Relaxed structures: R-3c Zr3O(0001) on I4122 CdAs2(110)

4 cells of Zr3O(0001) on 4 of CdAs2(110), with [10-10] along [001]; the film is strained by +0.2% and −3.8% in the plane and +1.6% along its normal. The learned potential PET-MAD placed the film on the substrate, for up to three pairs of terminations. DFT then relaxed up to 6 Å on each side of the interface, with the rest of the substrate held and the rest of the film rigid, and the same atoms of each slab alone.

The interface (64 As, 32 Cd, 20 O and 60 Zr atoms), relaxed in r2SCAN+rVV10:
176
Lattice="9.4017 0 0 0 11.3092 0 0 0 48" pbc="T T F"
Cd 0.021 11.258 6.824
Cd 4.722 11.258 6.824
As 0.635 4.64 8.163
As 5.336 4.64 8.163
As 4.064 6.673 8.159
As 8.765 6.673 8.159
As 1.862 1.122 8.291
As 6.563 1.122 8.291
As 2.836 10.188 8.305
As 7.537 10.188 8.305
Cd 3.63 2.998 9.338
Cd 8.331 2.998 9.338
Cd 1.07 8.304 9.345
Cd 5.77 8.304 9.345
As 1.734 4.602 10.332
As 6.435 4.602 10.332
As 2.966 6.702 10.333
As 7.666 6.702 10.333
As 0.577 1.075 10.367
As 5.278 1.075 10.367
As 4.131 10.235 10.377
As 8.832 10.235 10.377
Cd 2.35 0 12.112
Cd 7.051 0 12.112
Cd 0 5.655 12.112
Cd 4.701 5.655 12.112
As 4.113 1.071 13.867
As 8.814 1.071 13.867
As 2.938 4.583 13.867
As 7.639 4.583 13.867
As 1.763 6.726 13.867
As 6.464 6.726 13.867
As 0.588 10.238 13.867
As 5.288 10.238 13.867
Cd 1.175 2.827 14.939
Cd 5.876 2.827 14.939
Cd 3.526 8.482 14.939
Cd 8.226 8.482 14.939
As 2.938 1.071 16.01
As 7.639 1.071 16.01
As 4.113 4.583 16.01
As 8.814 4.583 16.01
As 0.588 6.726 16.01
As 5.288 6.726 16.01
As 1.763 10.238 16.01
As 6.464 10.238 16.01
Cd 0 0 17.766
Cd 4.701 0 17.766
Cd 2.35 5.655 17.766
Cd 7.051 5.655 17.766
As 1.763 1.071 19.522
As 6.464 1.071 19.522
As 0.588 4.583 19.522
As 5.288 4.583 19.522
As 4.113 6.726 19.522
As 8.814 6.726 19.522
As 2.938 10.238 19.522
As 7.639 10.238 19.522
Cd 3.526 2.827 20.593
Cd 8.226 2.827 20.593
Cd 1.175 8.482 20.593
Cd 5.876 8.482 20.593
As 0.588 1.071 21.665
As 5.288 1.071 21.665
As 1.763 4.583 21.665
As 6.464 4.583 21.665
As 2.938 6.726 21.665
As 7.639 6.726 21.665
As 4.113 10.238 21.665
As 8.814 10.238 21.665
Cd 0.044 5.987 23.335
Cd 4.755 5.687 23.466
Cd 2.256 10.96 23.528
Cd 7.055 11.233 23.482
Cd 0.968 2.789 24.334
As 6.891 6.51 24.889
As 7.971 4.273 24.993
As 2.965 4.368 24.951
As 1.812 6.531 25.123
As 0.446 9.995 25.339
As 5.369 10.039 25.31
As 4.063 0.785 25.377
As 8.807 0.926 25.45
Cd 5.998 2.589 25.392
Cd 3.415 8.439 25.96
Cd 8.102 8.269 26.744
Cd 2.838 3.787 27.446
Cd 6.374 6.003 27.356
As 0.681 6.5 27.428
As 9.194 4.289 27.461
As 1.348 9.635 27.686
As 6.214 9.957 27.693
As 3.634 0.815 27.797
As 8.905 1.169 27.958
As 5.662 3.436 27.965
As 3.903 6.75 27.982
Zr 1.859 0.029 29.626
Zr 0.225 8.128 29.633
Zr 0.56 2.809 29.651
Zr 8.127 5.368 29.724
Zr 1.944 5.624 29.676
Zr 6.387 8.097 29.723
Zr 8.143 10.767 29.739
Zr 3.295 8.506 29.759
Zr 5.057 11.046 29.762
Zr 6.971 2.426 29.938
Zr 3.696 2.507 29.894
Zr 4.996 5.252 29.91
O 1.911 1.758 31.087
O 6.675 4.421 31.129
O 1.844 7.418 31.063
O 6.554 10.042 31.122
Zr 3.459 6.52 32.349
Zr 1.808 9.272 32.331
Zr 6.563 0.631 32.377
Zr 0.306 0.798 32.383
Zr 3.43 0.778 32.436
Zr 1.982 3.629 32.376
Zr 6.606 6.338 32.405
Zr 0.381 6.405 32.43
Zr 8.151 9.251 32.437
Zr 5.16 3.478 32.478
Zr 8.255 3.65 32.455
Zr 5.046 9.178 32.46
O 5.053 1.634 33.728
O 0.397 4.509 33.722
O 5.045 7.29 33.717
O 0.329 10.172 33.708
Zr 6.642 2.522 35.034
Zr 0.349 2.606 35.008
Zr 1.941 5.349 35.034
Zr 5.05 5.434 35.008
Zr 6.642 8.177 35.034
Zr 0.349 8.261 35.008
Zr 1.941 11.004 35.034
Zr 5.05 11.088 35.008
Zr 3.524 2.604 35.059
Zr 8.225 5.431 35.059
Zr 3.524 8.258 35.059
Zr 8.225 11.086 35.059
O 8.211 1.655 36.35
O 3.51 4.482 36.35
O 8.211 7.309 36.35
O 3.51 10.137 36.35
Zr 3.497 0.711 37.612
Zr 8.197 3.538 37.612
Zr 3.497 6.366 37.612
Zr 8.197 9.193 37.612
Zr 6.675 0.704 37.68
Zr 0.385 0.805 37.66
Zr 1.975 3.531 37.68
Zr 5.086 3.632 37.66
Zr 6.675 6.358 37.68
Zr 0.385 6.46 37.66
Zr 1.975 9.185 37.68
Zr 5.086 9.287 37.66
O 1.97 1.661 38.923
O 6.671 4.488 38.923
O 1.97 7.315 38.923
O 6.671 10.143 38.923
Zr 3.582 2.516 40.214
Zr 6.657 2.577 40.173
Zr 8.283 5.344 40.214
Zr 1.956 5.405 40.173
Zr 3.582 8.171 40.214
Zr 6.657 8.232 40.173
Zr 8.283 10.998 40.214
Zr 1.956 11.059 40.173
Zr 0.421 2.652 40.271
Zr 5.122 5.48 40.271
Zr 0.421 8.307 40.271
Zr 5.122 11.134 40.271
O 5.146 1.645 41.248
O 0.445 4.473 41.248
O 5.146 7.3 41.248
O 0.445 10.127 41.248

The strained slab of R-3c Zr3O(0001) alone (20 O and 60 Zr atoms), relaxed in r2SCAN+rVV10:
80
Lattice="9.4017 0 0 0 11.3092 0 0 0 25.6" pbc="T T F"
Zr 0.351 2.535 7.102
Zr 3.493 2.567 7.081
Zr 6.629 2.646 7.138
Zr 5.052 5.363 7.102
Zr 8.194 5.395 7.08
Zr 1.927 5.473 7.139
Zr 0.35 8.189 7.103
Zr 3.492 8.222 7.08
Zr 6.627 8.3 7.138
Zr 5.05 11.017 7.102
Zr 8.193 11.05 7.08
Zr 1.927 11.127 7.138
O 1.92 1.683 8.407
O 6.621 4.51 8.407
O 1.92 7.337 8.407
O 6.621 10.165 8.407
Zr 6.62 0.749 9.609
Zr 1.919 3.576 9.61
Zr 6.621 6.403 9.61
Zr 1.919 9.231 9.61
Zr 0.396 0.728 9.706
Zr 3.521 0.825 9.662
Zr 5.097 3.555 9.706
Zr 8.223 3.652 9.661
Zr 0.397 6.382 9.706
Zr 3.522 6.479 9.661
Zr 5.097 9.209 9.706
Zr 8.222 9.307 9.661
O 5.095 1.672 10.984
O 0.394 4.499 10.984
O 5.095 7.327 10.984
O 0.394 10.154 10.984
Zr 6.675 2.534 12.313
Zr 0.383 2.619 12.287
Zr 3.557 2.616 12.338
Zr 1.974 5.362 12.313
Zr 5.084 5.446 12.287
Zr 8.258 5.444 12.338
Zr 6.675 8.189 12.313
Zr 0.383 8.273 12.287
Zr 3.557 8.271 12.338
Zr 1.974 11.016 12.313
Zr 5.084 11.101 12.287
Zr 8.258 11.098 12.338
O 8.244 1.667 13.629
O 3.543 4.495 13.629
O 8.244 7.322 13.629
O 3.543 10.149 13.629
Zr 3.53 0.723 14.891
Zr 0.418 0.817 14.939
Zr 5.119 3.645 14.939
Zr 8.231 3.551 14.891
Zr 3.53 6.378 14.891
Zr 0.418 6.472 14.939
Zr 8.231 9.205 14.891
Zr 5.119 9.299 14.939
Zr 6.709 0.716 14.959
Zr 2.008 3.543 14.959
Zr 6.709 6.37 14.959
Zr 2.008 9.198 14.959
O 2.004 1.673 16.202
O 6.704 4.5 16.202
O 2.004 7.328 16.202
O 6.704 10.155 16.202
Zr 3.616 2.529 17.493
Zr 6.69 2.59 17.452
Zr 1.99 5.417 17.452
Zr 8.317 5.356 17.493
Zr 3.616 8.183 17.493
Zr 6.69 8.244 17.452
Zr 8.317 11.011 17.493
Zr 1.99 11.072 17.452
Zr 0.455 2.665 17.55
Zr 5.156 5.492 17.55
Zr 0.455 8.319 17.55
Zr 5.156 11.147 17.55
O 5.179 1.658 18.527
O 0.478 4.485 18.527
O 5.179 7.312 18.527
O 0.478 10.14 18.527
